Relaxed structures from a DFT study of an O vacancy near the interface of SiO2 on the polar faces of GaN

They can include metastable forms and reference structures, such as a clean host or a free molecule. Learned potentials proposed many of the starting structures, and made any amorphous part.

A periodic cell (Ga79H6N75O72Si33, charge +2), relaxed in r2SCAN:
265
Lattice="11.4786 0 0 -0.4415 11.4701 0 0.483 -0.349 25.1699" pbc="T T T"
N 8.41 7.205 0.481
N 4.566 11.071 0.619
N 1.908 0.297 0.743
N 9.37 4.152 0.654
N 6.224 4.877 0.728
N 3.189 5.718 0.721
N 5.351 8.011 0.658
N 2.282 8.736 0.73
N 10.339 1.138 0.836
N 1.012 3.403 0.804
N 0.092 6.429 0.751
N 10.7 9.516 0.813
N 7.687 10.338 0.848
N 7.192 1.906 0.872
N 4.099 2.67 0.963
Ga 8.005 5.405 1.252
Ga 10.219 7.696 1.277
Ga 7.166 8.534 1.342
Ga 6.731 0.105 1.399
Ga 3.697 0.832 1.375
Ga 0.603 1.608 1.429
Ga 8.991 2.388 1.394
Ga 2.758 3.941 1.437
Ga 11.103 4.666 1.37
Ga 4.979 6.184 1.385
Ga 1.827 6.955 1.437
Ga 4.074 9.336 1.353
Ga 0.984 10.022 1.433
Ga 5.874 3.164 1.509
Ga 9.438 10.854 1.475
N 8.049 5.467 3.233
N 6.731 0.099 3.346
N 3.656 0.853 3.334
N 8.951 2.4 3.345
N 11.135 4.679 3.311
N 4.967 6.236 3.311
N 1.872 6.991 3.349
N 10.233 7.742 3.25
N 7.165 8.509 3.278
N 4.083 9.291 3.293
N 0.996 10.036 3.343
N 0.59 1.63 3.357
N 5.859 3.167 3.419
N 2.758 3.946 3.358
N 9.403 10.814 3.394
Ga 8.485 7.229 3.946
Ga 1.896 0.35 4.001
Ga 10.289 1.139 4.005
Ga 7.189 1.88 4.003
Ga 4.078 2.649 4.005
Ga 0.989 3.426 3.987
Ga 9.359 4.2 3.955
Ga 6.306 4.97 3.98
Ga 3.213 5.721 3.994
Ga 0.08 6.473 3.954
Ga 5.406 8.016 3.971
Ga 2.331 8.781 3.991
Ga 10.707 9.508 3.982
Ga 7.62 10.296 3.976
Ga 4.535 11.065 4.002
N 1.882 0.357 5.936
N 10.281 1.139 5.949
N 7.168 1.893 5.934
N 4.068 2.667 5.948
N 0.985 3.43 5.915
N 9.359 4.218 5.9
N 6.295 4.98 5.92
N 3.223 5.733 5.919
N 0.107 6.492 5.904
N 8.491 7.252 5.899
N 5.415 8.024 5.921
N 2.338 8.803 5.929
N 10.729 9.529 5.919
N 7.624 10.3 5.924
N 4.535 11.069 5.946
Ga 8.933 2.427 6.536
Ga 11.134 4.696 6.543
Ga 1.895 7.008 6.53
Ga 6.75 0.11 6.579
Ga 3.64 0.872 6.575
Ga 0.58 1.648 6.58
Ga 5.852 3.194 6.557
Ga 2.736 3.962 6.566
Ga 8.044 5.482 6.596
Ga 4.979 6.243 6.597
Ga 10.251 7.764 6.561
Ga 7.181 8.525 6.587
Ga 4.103 9.289 6.604
Ga 0.999 10.056 6.602
Ga 9.401 10.801 6.557
N 6.76 0.121 8.53
N 3.634 0.882 8.518
N 0.596 1.649 8.528
N 8.917 2.437 8.46
N 5.838 3.212 8.501
N 2.704 3.993 8.498
N 11.133 4.693 8.481
N 1.923 7.029 8.451
N 10.253 7.778 8.506
N 7.193 8.539 8.544
N 9.426 10.795 8.501
N 8.027 5.49 8.556
N 4.983 6.255 8.55
N 4.119 9.298 8.569
N 1.006 10.071 8.57
Ga 10.258 1.157 9.027
Ga 0.152 6.5 9.011
Ga 7.161 1.933 9.132
Ga 4.04 2.714 9.058
Ga 9.364 4.202 9.139
Ga 4.542 11.118 9.137
Ga 1.895 0.378 9.239
Ga 0.967 3.439 9.198
Ga 6.261 4.969 9.246
Ga 3.206 5.753 9.19
Ga 8.504 7.263 9.213
Ga 5.457 8.012 9.22
Ga 2.326 8.778 9.169
Ga 10.736 9.526 9.221
Ga 7.668 10.324 9.178
N 10.223 1.177 10.901
N 3.974 2.758 10.936
N 0.225 6.513 10.874
N 7.124 1.954 11.077
N 9.349 4.201 11.079
N 3.22 5.758 11.113
N 2.368 8.799 11.125
N 7.735 10.358 11.123
N 4.534 11.15 11.123
N 0.895 3.419 11.217
N 8.506 7.259 11.188
N 5.487 8.051 11.233
N 1.92 0.397 11.291
N 6.213 4.959 11.259
N 10.784 9.48 11.261
Ga 4.129 9.339 11.493
Ga 11.103 4.833 11.607
Ga 6.799 0.16 11.698
Ga 3.734 1.046 11.714
Ga 0.425 1.566 11.719
Ga 8.916 2.411 11.674
Ga 5.715 3.126 11.701
Ga 10.348 7.587 11.675
Ga 9.533 10.901 11.681
Ga 2.711 3.991 11.798
Ga 8.014 5.443 11.787
Ga 1.889 6.99 11.803
Ga 7.273 8.61 11.897
Ga 1.082 10.032 11.938
Ga 4.907 6.274 11.954
O 10.645 6.035 13.06
O 10.985 0.349 13.189
O 4.89 2.128 13.184
H 2.713 3.937 13.325
H 1.685 6.943 13.314
O 6.692 -0.14 13.449
O 8.954 2.008 13.446
O 8.187 5.33 13.584
O 7.432 8.942 13.694
O 1.382 9.793 13.716
O 4.771 6.479 13.775
Si 9.62 5.591 14.246
Si 9.85 0.946 14.254
Si 7.122 10.37 14.399
O 3.605 10.704 14.748
Si 4.982 2.543 14.762
O 6.045 3.782 14.839
O 8.55 11.121 14.759
Si 2.41 9.592 14.914
O 10.142 4.265 14.985
O 3.115 8.147 14.981
Si 3.92 6.747 15.113
O 2.823 5.546 15.332
O 9.666 6.851 15.273
O 3.54 2.97 15.365
O 10.607 1.688 15.481
O 5.539 1.301 15.613
O 0.992 3.53 15.701
O 6.124 10.292 15.704
Si 4.777 11.195 15.776
Si 10.902 3.219 15.942
Si 2.497 4.077 15.921
O 7.379 5.938 16.045
Si 6.779 4.41 16.138
Si 8.564 7.002 16.425
O 1.682 9.806 16.368
O 4.802 6.879 16.515
O 7.896 3.378 16.674
O 8.261 8.588 16.654
O 10.634 9.772 16.921
O 4.103 11.063 17.24
O 5.63 4.53 17.291
O 10.341 3.357 17.482
O 2.603 4.196 17.519
Si 9.099 9.683 17.503
Si 0.632 9.929 17.535
O 8.218 11.031 17.657
Si 5.298 6.033 17.821
O 9.156 6.544 17.868
Si 8.795 3.257 18.023
O 1.216 -0.218 18.46
O 6.621 6.519 18.672
Si 4.797 -0.019 18.765
O 8.479 1.875 18.794
O 1.213 8.773 18.797
Si 7.97 0.354 18.914
Si 2.786 4.971 18.889
O 4.071 5.953 18.882
O 6.365 0.247 18.979
Si 8.147 6.036 19.038
O 9.465 9.279 19.041
O 8.359 4.428 19.073
O 3.936 1.275 19.232
O 1.488 5.946 19.191
O 3.796 10.069 19.516
Si 1.106 7.335 19.857
O 2.929 3.801 19.971
Si 2.433 9.449 20.026
Si 1.059 0.136 20.063
Si 3.134 2.237 20.284
O 8.046 11.11 20.288
O 1.626 1.597 20.394
O 8.6 6.704 20.437
Si 9.38 10.216 20.374
O 11.029 -0.17 20.512
O 11.208 7.262 20.662
O 2.369 7.979 20.701
O 1.57 10.518 20.83
Si 9.712 7.472 21.309
O 9.449 9.059 21.492
O 3.994 2.295 21.635
O 5.349 0.103 22.315
Si 4.805 1.531 22.783
O 9.602 6.856 22.824
O 5.463 8.954 23.302
O 1.16 0.427 23.479
O 10.01 2.213 23.545
O 11.002 4.675 23.477
O 4.983 4.863 23.465
O 5.923 2.39 23.575
O 8.357 4.337 23.584
O 2.286 4.978 23.553
O 6.88 6.578 23.624
O 1.308 7.616 23.597
O 2.649 9.912 23.702
O 7.68 -0.255 23.822
O 8.085 8.649 23.81
O 9.806 10.577 23.797
Ga 5.494 10.697 23.78
O 3.649 1.085 23.898
Si 8.446 7.086 23.935
O 3.941 7.155 23.862
Ga 10.939 0.76 24.041
Si 9.811 3.739 23.998
Ga 6.576 4.096 23.954
Ga 0.742 5.876 23.983
Si 2.517 -0.041 24.145
Si 3.68 5.428 24.124
Si 5.667 7.61 24.078
Si 2.603 8.345 24.159
Si 8.345 10.166 24.255
H 7.627 1.515 25.018
H 1.536 3.071 24.951
H 11.139 9.28 24.965
H 4.663 2.331 25.118

A periodic cell (Ga79H6N75O72Si33, charge +2), relaxed in r2SCAN:
265
Lattice="11.4786 0 0 -0.4415 11.4701 0 0.483 -0.349 25.1699" pbc="T T T"
N 8.506 7.207 0.514
N 9.37 4.133 0.641
N 5.365 7.928 0.578
N 4.54 11.021 0.567
N 1.842 0.367 0.663
N 6.238 4.905 0.726
N 3.164 5.769 0.73
N 10.334 1.145 0.843
N 7.175 1.893 0.839
N 1.001 3.438 0.788
N 0.093 6.447 0.75
N 2.197 8.798 0.781
N 7.679 10.331 0.844
N 4.08 2.677 0.944
N 10.684 9.545 0.853
Ga 3.692 0.828 1.339
Ga 8.03 5.415 1.266
Ga 10.252 7.716 1.331
Ga 7.163 8.506 1.31
Ga 4.064 9.276 1.287
Ga 6.701 0.086 1.365
Ga 0.586 1.667 1.445
Ga 8.963 2.396 1.407
Ga 2.746 3.972 1.423
Ga 11.096 4.695 1.364
Ga 4.971 6.188 1.407
Ga 5.867 3.173 1.475
Ga 1.791 6.997 1.476
Ga 0.951 10.089 1.469
Ga 9.414 10.854 1.504
N 8.049 5.472 3.234
N 4.081 9.276 3.25
N 6.716 0.101 3.315
N 3.642 0.854 3.293
N 8.939 2.405 3.341
N 2.749 3.959 3.343
N 11.126 4.693 3.308
N 4.96 6.232 3.321
N 10.237 7.757 3.286
N 7.158 8.505 3.254
N 0.578 1.65 3.356
N 5.855 3.173 3.388
N 1.861 7.004 3.376
N 0.983 10.073 3.364
N 9.389 10.827 3.408
Ga 1.89 0.377 4.015
Ga 10.277 1.151 4.02
Ga 7.171 1.879 3.995
Ga 4.073 2.656 3.985
Ga 0.983 3.448 3.994
Ga 9.356 4.206 3.965
Ga 6.303 4.969 3.983
Ga 3.205 5.729 4.005
Ga 0.072 6.48 3.984
Ga 8.478 7.239 3.954
Ga 5.4 8.018 3.967
Ga 2.329 8.8 3.99
Ga 10.699 9.526 4.009
Ga 7.599 10.296 3.97
Ga 4.521 11.055 3.972
N 1.877 0.374 5.939
N 7.16 1.897 5.922
N 4.063 2.672 5.927
N 0.98 3.441 5.914
N 9.354 4.223 5.902
N 6.291 4.983 5.918
N 3.219 5.737 5.924
N 0.098 6.497 5.92
N 8.482 7.259 5.902
N 5.41 8.028 5.913
N 2.332 8.814 5.925
N 10.722 9.541 5.933
N 7.613 10.304 5.915
N 4.525 11.073 5.918
N 10.274 1.149 5.952
Ga 8.922 2.435 6.545
Ga 1.89 7.016 6.537
Ga 6.737 0.114 6.575
Ga 3.64 0.88 6.575
Ga 0.573 1.662 6.592
Ga 5.844 3.197 6.559
Ga 2.733 3.966 6.574
Ga 11.127 4.701 6.56
Ga 8.039 5.488 6.606
Ga 4.976 6.248 6.604
Ga 10.242 7.772 6.575
Ga 7.172 8.531 6.596
Ga 4.1 9.296 6.602
Ga 0.995 10.069 6.61
Ga 9.388 10.81 6.565
N 6.751 0.125 8.523
N 3.633 0.889 8.512
N 0.589 1.66 8.531
N 8.91 2.446 8.464
N 5.832 3.218 8.497
N 2.7 3.994 8.503
N 11.126 4.697 8.49
N 1.918 7.03 8.451
N 10.247 7.785 8.512
N 7.185 8.544 8.548
N 9.417 10.804 8.501
N 8.024 5.496 8.559
N 4.982 6.26 8.553
N 4.12 9.303 8.559
N 1.002 10.081 8.569
Ga 10.252 1.165 9.036
Ga 0.146 6.506 9.024
Ga 7.154 1.937 9.137
Ga 4.037 2.718 9.071
Ga 4.535 11.12 9.146
Ga 1.893 0.392 9.243
Ga 0.961 3.447 9.218
Ga 9.359 4.21 9.159
Ga 3.205 5.756 9.2
Ga 8.498 7.27 9.227
Ga 5.45 8.016 9.238
Ga 2.326 8.781 9.161
Ga 10.729 9.535 9.228
Ga 7.661 10.33 9.186
Ga 6.26 4.973 9.257
N 10.22 1.185 10.906
N 3.975 2.762 10.946
N 0.217 6.519 10.883
N 7.122 1.956 11.074
N 9.346 4.213 11.097
N 3.223 5.76 11.118
N 2.369 8.792 11.099
N 7.732 10.364 11.125
N 4.528 11.148 11.126
N 0.886 3.429 11.23
N 8.501 7.269 11.192
N 1.918 0.413 11.278
N 6.221 4.958 11.26
N 5.479 8.05 11.255
N 10.777 9.491 11.258
Ga 4.119 9.337 11.517
Ga 11.096 4.849 11.638
Ga 6.796 0.164 11.705
Ga 3.737 1.051 11.731
Ga 0.419 1.572 11.739
Ga 8.911 2.417 11.682
Ga 5.719 3.128 11.718
Ga 10.343 7.596 11.695
Ga 9.529 10.913 11.697
Ga 2.708 3.996 11.811
Ga 8.012 5.456 11.815
Ga 1.888 6.995 11.804
Ga 7.271 8.617 11.913
Ga 1.088 10.039 11.896
Ga 4.913 6.258 11.98
O 10.624 6.089 13.077
O 10.982 0.375 13.198
O 4.925 2.127 13.19
H 2.706 3.938 13.335
H 1.672 6.924 13.311
O 6.685 -0.15 13.448
O 8.942 2.019 13.449
O 8.181 5.386 13.613
O 1.471 9.795 13.634
O 7.457 8.953 13.702
O 4.838 6.314 13.808
Si 9.844 0.971 14.273
Si 9.614 5.64 14.286
Si 7.123 10.378 14.411
Si 5.012 2.543 14.778
O 3.276 8.133 14.772
O 3.592 10.709 14.828
O 8.542 11.145 14.765
O 6.085 3.774 14.861
Si 2.458 9.526 14.855
O 10.157 4.295 14.971
Si 3.957 6.701 15.108
O 3.55 2.978 15.316
O 9.674 6.871 15.343
O 2.811 5.549 15.356
O 10.586 1.729 15.493
O 5.536 1.293 15.639
O 0.995 3.543 15.702
O 6.129 10.284 15.707
Si 4.783 11.185 15.835
Si 2.511 4.061 15.927
Si 10.902 3.256 15.954
O 7.379 5.998 16.088
Si 6.791 4.457 16.155
O 1.632 9.511 16.233
Si 8.575 7.056 16.503
O 4.756 6.864 16.557
O 7.921 3.44 16.697
O 8.353 8.655 16.743
O 10.636 10.069 16.858
O 5.626 4.532 17.292
O 4.186 11.037 17.325
Si 0.571 9.469 17.414
O 10.351 3.418 17.494
O 2.673 4.087 17.519
Si 9.165 9.833 17.526
O 8.134 11.07 17.703
Si 5.234 6.002 17.869
O 9.096 6.575 17.961
O 0.364 7.951 17.998
Si 8.809 3.308 18.05
O 6.546 6.497 18.741
O 1.238 10.304 18.669
Si 4.799 0.048 18.84
O 8.509 1.925 18.819
Si 2.707 4.884 18.895
O 4.013 5.849 18.926
Si 7.974 0.417 18.981
O 6.364 0.354 19.124
O 8.341 4.445 19.126
O 1.377 5.765 19.148
Si 8.08 6.045 19.108
O 9.656 9.527 19.065
O 3.861 1.35 19.162
Si 0.843 7.257 19.387
O 3.752 10.278 19.718
Si 2.231 9.762 19.849
O 2.757 3.725 20.008
O 2.081 8.16 19.962
O 8.599 -0.249 20.344
Si 3.162 2.218 20.336
O 8.513 6.708 20.527
O 11.146 7.193 20.52
Si 9.478 10.303 20.476
O 1.796 1.484 20.89
O 11.108 -0.14 20.985
Si 9.743 7.458 21.259
O 1.645 10.368 21.25
Si 1.127 0.152 21.463
O 4.248 2.37 21.516
O 9.446 9.04 21.481
O 5.399 0.193 22.503
Si 4.828 1.648 22.807
O 9.805 6.871 22.82
O 1.139 0.309 23.211
O 5.605 8.691 23.228
O 10.15 2.215 23.463
O 8.398 4.167 23.507
O 11.052 4.653 23.514
O 2.289 5.042 23.538
O 5.724 2.736 23.617
O 5.125 5.638 23.636
O 7.216 6.463 23.625
O 1.044 7.786 23.69
O 2.658 9.972 23.742
Ga 5.51 10.468 23.721
O 3.501 1.244 23.77
O 8.215 8.621 23.819
O 9.836 10.569 23.814
O 7.226 11.118 23.785
Ga 0.692 5.965 23.946
O 3.592 7.339 23.852
Si 9.857 3.71 23.985
Ga 6.652 4.318 23.954
Si 8.683 7.106 23.95
Si 5.795 7.296 23.968
Si 2.547 0.001 24.102
Ga 10.875 0.75 24.095
Si 3.565 5.705 24.169
Si 2.414 8.423 24.212
Si 8.368 10.136 24.259
H 1.519 3.128 24.936
H 7.623 1.522 24.986
H 11.133 9.261 25.002
H 4.664 2.401 25.102

A periodic cell (Ga79H6N75O72Si33, charge +1, net moment 1 μB), relaxed in r2SCAN:
265
Lattice="11.4786 0 0 -0.4415 11.4701 0 0.483 -0.349 25.1699" pbc="T T T"
N 8.419 7.192 0.459
N 1.868 0.318 0.638
N 9.38 4.142 0.622
N 5.362 8.009 0.647
N 4.57 11.077 0.599
N 6.234 4.872 0.723
N 3.202 5.717 0.705
N 0.103 6.44 0.714
N 2.296 8.737 0.708
N 10.344 1.138 0.81
N 1.016 3.417 0.776
N 10.701 9.512 0.791
N 7.695 10.333 0.832
N 7.197 1.901 0.863
N 4.088 2.663 0.939
Ga 8.014 5.402 1.248
Ga 11.109 4.683 1.349
Ga 10.222 7.688 1.267
Ga 7.178 8.52 1.337
Ga 4.087 9.334 1.347
Ga 6.737 0.103 1.402
Ga 3.695 0.832 1.36
Ga 0.603 1.635 1.414
Ga 8.984 2.399 1.398
Ga 2.761 3.949 1.429
Ga 4.989 6.184 1.382
Ga 1.833 6.953 1.423
Ga 0.987 10.02 1.398
Ga 5.869 3.158 1.501
Ga 9.443 10.84 1.477
N 8.052 5.463 3.222
N 10.234 7.741 3.235
N 6.733 0.098 3.338
N 3.647 0.85 3.306
N 0.589 1.633 3.33
N 8.954 2.4 3.333
N 2.758 3.947 3.345
N 11.136 4.682 3.289
N 4.97 6.234 3.304
N 1.874 6.992 3.333
N 7.169 8.507 3.269
N 4.087 9.29 3.28
N 0.997 10.043 3.307
N 5.857 3.163 3.407
N 9.404 10.817 3.383
Ga 0.082 6.475 3.948
Ga 8.488 7.227 3.943
Ga 1.892 0.35 3.992
Ga 10.289 1.14 4.004
Ga 7.187 1.879 4.002
Ga 4.075 2.648 3.999
Ga 0.989 3.431 3.979
Ga 9.363 4.202 3.954
Ga 6.308 4.967 3.978
Ga 3.214 5.724 3.99
Ga 5.409 8.014 3.969
Ga 2.331 8.783 3.978
Ga 10.71 9.506 3.972
Ga 7.619 10.291 3.979
Ga 4.532 11.062 3.994
N 1.878 0.357 5.921
N 10.279 1.138 5.939
N 7.167 1.892 5.928
N 4.066 2.663 5.937
N 0.983 3.429 5.902
N 9.358 4.215 5.893
N 6.294 4.977 5.915
N 3.222 5.73 5.912
N 0.104 6.489 5.894
N 8.489 7.249 5.894
N 5.415 8.02 5.915
N 2.335 8.802 5.914
N 10.728 9.529 5.905
N 7.622 10.298 5.92
N 4.531 11.069 5.933
Ga 8.931 2.426 6.54
Ga 11.132 4.695 6.543
Ga 1.892 7.006 6.525
Ga 6.746 0.108 6.58
Ga 3.637 0.87 6.573
Ga 0.577 1.649 6.578
Ga 5.848 3.191 6.558
Ga 2.734 3.96 6.565
Ga 8.044 5.48 6.598
Ga 4.978 6.241 6.599
Ga 10.249 7.763 6.559
Ga 7.178 8.522 6.591
Ga 4.101 9.286 6.598
Ga 0.996 10.055 6.597
Ga 9.399 10.799 6.557
N 1.916 7.021 8.443
N 6.751 0.117 8.527
N 3.628 0.879 8.511
N 0.588 1.651 8.522
N 8.912 2.437 8.461
N 5.832 3.209 8.497
N 2.699 3.987 8.495
N 11.126 4.691 8.478
N 10.246 7.778 8.501
N 7.185 8.537 8.547
N 9.418 10.796 8.497
N 8.024 5.489 8.555
N 4.979 6.252 8.55
N 4.117 9.293 8.557
N 1.001 10.07 8.56
Ga 10.253 1.155 9.033
Ga 0.144 6.499 9.012
Ga 7.154 1.929 9.134
Ga 4.034 2.708 9.062
Ga 9.359 4.202 9.147
Ga 4.532 11.109 9.142
Ga 1.888 0.38 9.236
Ga 0.96 3.439 9.204
Ga 6.259 4.965 9.249
Ga 3.202 5.748 9.189
Ga 8.497 7.263 9.219
Ga 5.448 8.009 9.234
Ga 2.325 8.774 9.156
Ga 10.729 9.526 9.22
Ga 7.661 10.321 9.183
N 10.216 1.176 10.906
N 3.968 2.752 10.939
N 0.208 6.51 10.874
N 7.117 1.947 11.075
N 9.341 4.203 11.089
N 3.216 5.752 11.11
N 2.363 8.783 11.099
N 7.727 10.355 11.129
N 4.521 11.139 11.124
N 0.882 3.422 11.22
N 8.497 7.261 11.191
N 1.907 0.402 11.276
N 6.214 4.947 11.253
N 5.474 8.039 11.256
N 10.772 9.482 11.253
Ga 4.113 9.327 11.531
Ga 11.091 4.838 11.626
Ga 6.786 0.153 11.698
Ga 3.724 1.04 11.725
Ga 0.416 1.568 11.733
Ga 8.906 2.409 11.676
Ga 5.71 3.119 11.709
Ga 10.338 7.592 11.687
Ga 9.524 10.903 11.696
Ga 2.702 3.987 11.799
Ga 8.005 5.446 11.798
Ga 1.879 6.985 11.792
Ga 7.263 8.609 11.912
Ga 1.081 10.029 11.891
Ga 4.907 6.247 11.964
O 10.622 6.067 13.074
O 10.957 0.357 13.207
O 4.901 2.125 13.187
H 2.698 3.938 13.324
H 1.653 6.91 13.298
O 6.664 -0.143 13.448
O 8.929 2.019 13.449
O 8.167 5.372 13.599
O 1.432 9.794 13.643
O 7.421 8.952 13.71
O 4.816 6.275 13.798
Si 9.821 0.963 14.271
Si 9.598 5.632 14.271
Si 7.093 10.381 14.412
O 3.277 8.133 14.71
Si 4.984 2.545 14.768
O 6.063 3.771 14.84
Si 2.435 9.509 14.845
O 8.511 11.146 14.777
O 3.551 10.709 14.852
O 10.124 4.299 14.99
Si 3.929 6.695 15.078
O 3.528 2.99 15.321
O 9.641 6.879 15.314
O 2.773 5.556 15.354
O 10.558 1.722 15.498
O 5.504 1.299 15.637
O 0.965 3.536 15.695
O 6.097 10.292 15.711
Si 4.751 11.193 15.841
Si 2.478 4.066 15.921
Si 10.872 3.25 15.955
Si 6.756 4.47 16.128
O 7.333 6.015 16.052
O 1.628 9.417 16.235
O 4.714 6.882 16.531
Si 8.541 7.058 16.471
O 7.888 3.466 16.688
O 8.333 8.655 16.743
O 10.641 10.023 16.849
O 5.579 4.543 17.255
O 4.159 11.061 17.334
Si 0.565 9.409 17.417
O 10.317 3.411 17.497
O 2.616 4.093 17.517
Si 9.166 9.821 17.521
O 8.157 11.074 17.698
Si 5.186 6.012 17.835
O 9.058 6.548 17.92
Si 8.77 3.317 18.042
O 0.337 7.903 18.027
O 6.5 6.506 18.695
O 1.24 10.255 18.658
O 8.455 1.933 18.802
Si 4.804 0.002 18.865
Si 2.68 4.875 18.902
O 3.967 5.865 18.895
Si 7.979 0.408 18.975
O 6.375 0.286 19.128
O 8.297 4.451 19.122
Si 8.028 6.051 19.069
O 9.659 9.522 19.063
O 1.341 5.727 19.208
O 3.895 1.305 19.255
Si 0.794 7.219 19.431
O 3.759 10.193 19.685
Si 2.228 9.72 19.846
O 2.794 3.71 20.002
O 2.031 8.126 20.003
O 8.632 -0.225 20.338
Si 3.201 2.221 20.394
O 8.431 6.759 20.465
O 11.078 7.158 20.545
Si 9.496 10.308 20.473
O 1.824 1.497 20.939
O 11.14 -0.149 20.975
O 1.677 10.373 21.235
Si 9.657 7.454 21.25
Si 1.155 0.147 21.475
O 9.429 9.047 21.479
O 4.28 2.427 21.578
O 5.364 0.116 22.356
Si 4.881 1.572 22.779
O 9.588 6.837 22.784
O 1.159 0.262 23.212
O 5.487 8.95 23.299
O 10.095 2.242 23.455
O 11.016 4.697 23.459
O 4.986 4.82 23.451
O 2.295 4.978 23.542
O 8.37 4.308 23.552
O 6.886 6.557 23.618
O 1.349 7.642 23.552
O 3.548 1.175 23.748
O 5.974 2.361 23.666
O 2.736 9.915 23.708
O 7.725 -0.262 23.791
O 3.97 7.141 23.842
O 8.095 8.63 23.798
O 9.833 10.551 23.787
Ga 5.533 10.687 23.784
Ga 0.759 5.907 23.939
Si 8.458 7.065 23.91
Si 9.834 3.755 23.971
Ga 6.594 4.105 23.962
Si 2.587 -0.064 24.082
Ga 10.841 0.757 24.065
Si 3.696 5.412 24.11
Si 5.688 7.604 24.07
Si 2.65 8.333 24.139
Si 8.358 10.138 24.246
H 1.55 3.109 24.924
H 11.133 9.261 24.943
H 7.613 1.52 25.01
H 4.677 2.346 25.097
